Relaxed surfaces of NiCo3Te8 (P2/m)

Miller indices refer to the conventional cell with roughly a = 13.0 Å, b = 3.8 Å, c = 5.4 Å, beta = 88.9°. A slab's termination, or an adsorbate's site, needn't be the most stable one. Unless it was free, the lattice is the bulk crystal's, which may come from another functional.

A (001) slab (12 Co, 4 Ni and 32 Te atoms), relaxed in r2SCAN:
48
Lattice="3.8528 0 0 0 25.9236 0 0 0 25.1311" pbc="T T F"
Te 1.926 1.163 8.411
Te 0 10.516 8.408
Te 0 23.701 8.376
Te 0 4.327 8.528
Te 1.926 7.601 8.545
Te 1.926 20.389 8.505
Te 0 17.033 8.739
Te 1.926 13.868 8.899
Ni 0 0.065 9.686
Co 1.926 22.662 9.749
Co 1.926 3.212 9.87
Co 0 6.495 9.863
Co 1.926 9.769 9.918
Co 0 19.314 9.87
Co 1.926 15.986 10.156
Te 1.926 24.855 10.943
Te 0 21.612 10.986
Te 1.926 5.415 11.128
Te 1.926 11.982 11.063
Te 0 2.232 11.178
Te 0 8.686 11.173
Te 1.926 18.332 11.184
Te 0 15.234 11.572
Ni 0 25.771 12.523
Ni 0 12.811 12.608
Te 0 23.348 13.559
Te 1.926 20.249 13.947
Te 0 3.972 13.959
Te 1.926 7.243 14.003
Te 0 10.426 13.953
Te 1.926 0.676 14.068
Te 0 16.97 14.145
Te 1.926 13.727 14.189
Co 1.926 22.595 14.975
Co 1.926 2.889 15.213
Co 0 6.163 15.268
Co 1.926 9.446 15.261
Co 0 19.268 15.261
Ni 0 12.592 15.445
Co 1.926 15.919 15.383
Te 1.926 24.713 16.232
Te 0 21.549 16.392
Te 1.926 5.057 16.586
Te 0 8.331 16.603
Te 1.926 18.192 16.626
Te 0 2.142 16.723
Te 1.926 11.495 16.72
Te 0 14.881 16.755

A (001) slab with F added as an adsorbate (24 Co, 1 F, 8 Ni and 64 Te atoms), relaxed in r2SCAN with the first 50 atoms held:
97
Lattice="7.7056 0 0 0 25.9236 0 0 0 25.1311" pbc="T T F"
Te 0 23.701 7.126
Te 3.853 23.701 7.126
Te 1.926 1.163 7.161
Te 5.779 1.163 7.161
Te 0 10.516 7.158
Te 3.853 10.516 7.158
Te 0 4.327 7.278
Te 3.853 4.327 7.278
Te 1.926 7.601 7.296
Te 5.779 7.601 7.296
Te 1.926 20.389 7.255
Te 5.779 20.389 7.255
Te 0 17.033 7.489
Te 3.853 17.033 7.489
Te 1.926 13.868 7.649
Te 5.779 13.868 7.649
Ni 0 0.065 8.436
Ni 3.853 0.065 8.436
Co 1.926 22.662 8.499
Co 5.779 22.662 8.499
Co 1.926 3.212 8.62
Co 5.779 3.212 8.62
Co 0 6.495 8.613
Co 3.853 6.495 8.613
Co 0 19.314 8.62
Co 3.853 19.314 8.62
Co 1.926 9.769 8.668
Co 5.779 9.769 8.668
Co 1.926 15.986 8.906
Co 5.779 15.986 8.906
Te 0 21.612 9.736
Te 3.853 21.612 9.736
Te 1.926 24.855 9.693
Te 5.779 24.855 9.693
Te 1.926 11.982 9.813
Te 5.779 11.982 9.813
Te 0 2.232 9.928
Te 3.853 2.232 9.928
Te 1.926 5.415 9.878
Te 5.779 5.415 9.878
Te 0 8.686 9.923
Te 3.853 8.686 9.923
Te 1.926 18.332 9.934
Te 5.779 18.332 9.934
Te 0 15.234 10.322
Te 3.853 15.234 10.322
Ni 0 25.771 11.273
Ni 3.853 25.771 11.273
Ni 0 12.811 11.358
Ni 3.853 12.811 11.358
Te 3.853 23.302 12.258
Te 0 23.408 12.422
Te 0 3.978 12.727
Te 3.853 3.961 12.733
Te 1.924 7.243 12.736
Te 5.781 7.243 12.736
Te 0 10.433 12.688
Te 3.853 10.436 12.689
Te 1.922 20.266 12.718
Te 5.784 20.266 12.718
Te 1.948 0.693 12.779
Te 5.758 0.693 12.779
Te 1.924 13.728 12.94
Te 5.781 13.728 12.94
Te 0 16.99 12.916
Te 3.853 16.967 12.911
Co 1.974 22.605 13.771
Co 5.731 22.605 13.771
Co 1.918 2.877 14.018
Co 5.788 2.877 14.018
Co 0 6.173 14.017
Co 3.853 6.181 14.002
Co 1.926 9.453 13.997
Co 5.78 9.453 13.997
Co 3.853 19.247 14.006
Co 0 19.298 14.037
Co 1.921 15.916 14.148
Co 5.785 15.916 14.148
Ni 0 12.589 14.199
Ni 3.853 12.591 14.197
Te 2.408 24.666 15.075
Te 5.298 24.666 15.075
Te 3.853 21.493 15.177
Te 0 21.597 15.175
Te 0 1.931 15.346
Te 1.949 5.09 15.309
Te 5.757 5.09 15.309
Te 0 8.342 15.345
Te 3.853 8.347 15.335
Te 1.925 18.185 15.385
Te 5.781 18.185 15.385
Te 3.853 2.145 15.524
Te 1.927 11.49 15.466
Te 5.779 11.49 15.466
Te 0 14.866 15.515
Te 3.853 14.865 15.513
F 0 2.966 17.001

A (001) slab with F added as an adsorbate (24 Co, 1 F, 8 Ni and 64 Te atoms), relaxed in r2SCAN with the first 50 atoms held:
97
Lattice="7.7056 0 0 0 25.9236 0 0 0 25.1311" pbc="T T F"
Te 0 23.701 7.126
Te 3.853 23.701 7.126
Te 1.926 1.163 7.161
Te 5.779 1.163 7.161
Te 0 10.516 7.158
Te 3.853 10.516 7.158
Te 0 4.327 7.278
Te 3.853 4.327 7.278
Te 1.926 7.601 7.296
Te 5.779 7.601 7.296
Te 1.926 20.389 7.255
Te 5.779 20.389 7.255
Te 0 17.033 7.489
Te 3.853 17.033 7.489
Te 1.926 13.868 7.649
Te 5.779 13.868 7.649
Ni 0 0.065 8.436
Ni 3.853 0.065 8.436
Co 1.926 22.662 8.499
Co 5.779 22.662 8.499
Co 1.926 3.212 8.62
Co 5.779 3.212 8.62
Co 0 6.495 8.613
Co 3.853 6.495 8.613
Co 0 19.314 8.62
Co 3.853 19.314 8.62
Co 1.926 9.769 8.668
Co 5.779 9.769 8.668
Co 1.926 15.986 8.906
Co 5.779 15.986 8.906
Te 0 21.612 9.736
Te 3.853 21.612 9.736
Te 1.926 24.855 9.693
Te 5.779 24.855 9.693
Te 1.926 11.982 9.813
Te 5.779 11.982 9.813
Te 0 2.232 9.928
Te 3.853 2.232 9.928
Te 1.926 5.415 9.878
Te 5.779 5.415 9.878
Te 0 8.686 9.923
Te 3.853 8.686 9.923
Te 1.926 18.332 9.934
Te 5.779 18.332 9.934
Te 0 15.234 10.322
Te 3.853 15.234 10.322
Ni 0 25.771 11.273
Ni 3.853 25.771 11.273
Ni 0 12.811 11.358
Ni 3.853 12.811 11.358
Te 0.014 23.336 12.309
Te 3.837 23.41 12.436
Te -0.001 3.976 12.671
Te 3.851 3.964 12.701
Te 1.923 7.243 12.739
Te 5.774 7.244 12.738
Te 3.851 10.421 12.688
Te 7.704 10.423 12.69
Te 1.926 20.278 12.721
Te 5.769 20.282 12.718
Te 1.912 0.629 12.815
Te 5.803 0.676 12.798
Te 1.928 13.714 12.939
Te 5.776 13.713 12.938
Te 3.852 16.981 12.902
Te 7.704 16.952 12.891
Co 1.886 22.606 13.83
Co 5.811 22.616 13.791
Co 1.908 2.882 13.908
Co 5.793 2.879 13.923
Co 3.853 6.157 13.993
Co 7.699 6.166 13.997
Co 1.924 9.445 14
Co 5.777 9.446 14
Co 7.696 19.241 13.988
Co 3.849 19.292 14.032
Co 1.929 15.906 14.136
Co 5.774 15.905 14.135
Ni 3.851 12.58 14.203
Ni 7.704 12.581 14.201
Te 6.214 24.703 15.062
Te 7.69 21.46 15.17
Te 3.853 21.575 15.192
Te 1.519 24.605 15.234
Te 3.84 1.921 15.319
Te 1.909 5.033 15.301
Te 5.786 5.046 15.298
Te 3.85 8.317 15.341
Te 7.703 8.327 15.34
Te 1.92 18.176 15.369
Te 5.774 18.173 15.371
Te 7.703 2.167 15.45
Te 1.925 11.484 15.472
Te 5.778 11.484 15.472
Te 3.851 14.865 15.509
Te 7.704 14.864 15.507
F 1.258 23.734 17.01

A (001) slab (24 Co, 8 Ni and 64 Te atoms), relaxed in r2SCAN with the first 50 atoms held:
96
Lattice="7.7056 0 0 0 25.9236 0 0 0 25.1311" pbc="T T F"
Te 0 23.701 7.126
Te 3.853 23.701 7.126
Te 1.926 1.163 7.161
Te 5.779 1.163 7.161
Te 0 10.516 7.158
Te 3.853 10.516 7.158
Te 0 4.327 7.278
Te 3.853 4.327 7.278
Te 1.926 7.601 7.296
Te 5.779 7.601 7.296
Te 1.926 20.389 7.255
Te 5.779 20.389 7.255
Te 0 17.033 7.489
Te 3.853 17.033 7.489
Te 1.926 13.868 7.649
Te 5.779 13.868 7.649
Ni 0 0.065 8.436
Ni 3.853 0.065 8.436
Co 1.926 22.662 8.499
Co 5.779 22.662 8.499
Co 1.926 3.212 8.62
Co 5.779 3.212 8.62
Co 0 6.495 8.613
Co 3.853 6.495 8.613
Co 0 19.314 8.62
Co 3.853 19.314 8.62
Co 1.926 9.769 8.668
Co 5.779 9.769 8.668
Co 1.926 15.986 8.906
Co 5.779 15.986 8.906
Te 0 21.612 9.736
Te 3.853 21.612 9.736
Te 1.926 24.855 9.693
Te 5.779 24.855 9.693
Te 1.926 11.982 9.813
Te 5.779 11.982 9.813
Te 0 2.232 9.928
Te 3.853 2.232 9.928
Te 1.926 5.415 9.878
Te 5.779 5.415 9.878
Te 0 8.686 9.923
Te 3.853 8.686 9.923
Te 1.926 18.332 9.934
Te 5.779 18.332 9.934
Te 0 15.234 10.322
Te 3.853 15.234 10.322
Ni 0 25.771 11.273
Ni 3.853 25.771 11.273
Ni 0 12.811 11.358
Ni 3.853 12.811 11.358
Te 3.853 23.314 12.261
Te 0 23.398 12.4
Te 0 3.953 12.721
Te 3.853 3.971 12.692
Te 1.924 7.24 12.742
Te 5.781 7.24 12.742
Te 0 10.427 12.689
Te 3.853 10.429 12.692
Te 1.924 20.268 12.72
Te 5.781 20.268 12.72
Te 1.949 0.688 12.792
Te 5.757 0.688 12.792
Te 1.924 13.725 12.94
Te 5.781 13.725 12.94
Te 0 16.988 12.912
Te 3.853 16.968 12.912
Co 1.966 22.61 13.764
Co 5.74 22.61 13.764
Co 1.946 2.872 13.952
Co 5.76 2.872 13.952
Co 0 6.158 14.003
Co 3.853 6.17 14.006
Co 1.926 9.447 13.998
Co 5.779 9.447 13.998
Co 0 19.297 14.037
Co 3.853 19.251 14.012
Co 1.921 15.915 14.148
Co 5.784 15.915 14.148
Ni 0 12.586 14.2
Ni 3.853 12.588 14.199
Te 2.378 24.693 15.039
Te 5.328 24.693 15.039
Te 3.853 21.507 15.175
Te 0 21.596 15.17
Te 1.936 5.053 15.306
Te 5.77 5.053 15.306
Te 0 8.324 15.34
Te 3.853 8.334 15.34
Te 0 1.922 15.362
Te 1.924 18.184 15.386
Te 5.782 18.184 15.386
Te 3.853 2.176 15.494
Te 1.928 11.486 15.468
Te 5.778 11.486 15.468
Te 0 14.865 15.514
Te 3.853 14.865 15.513
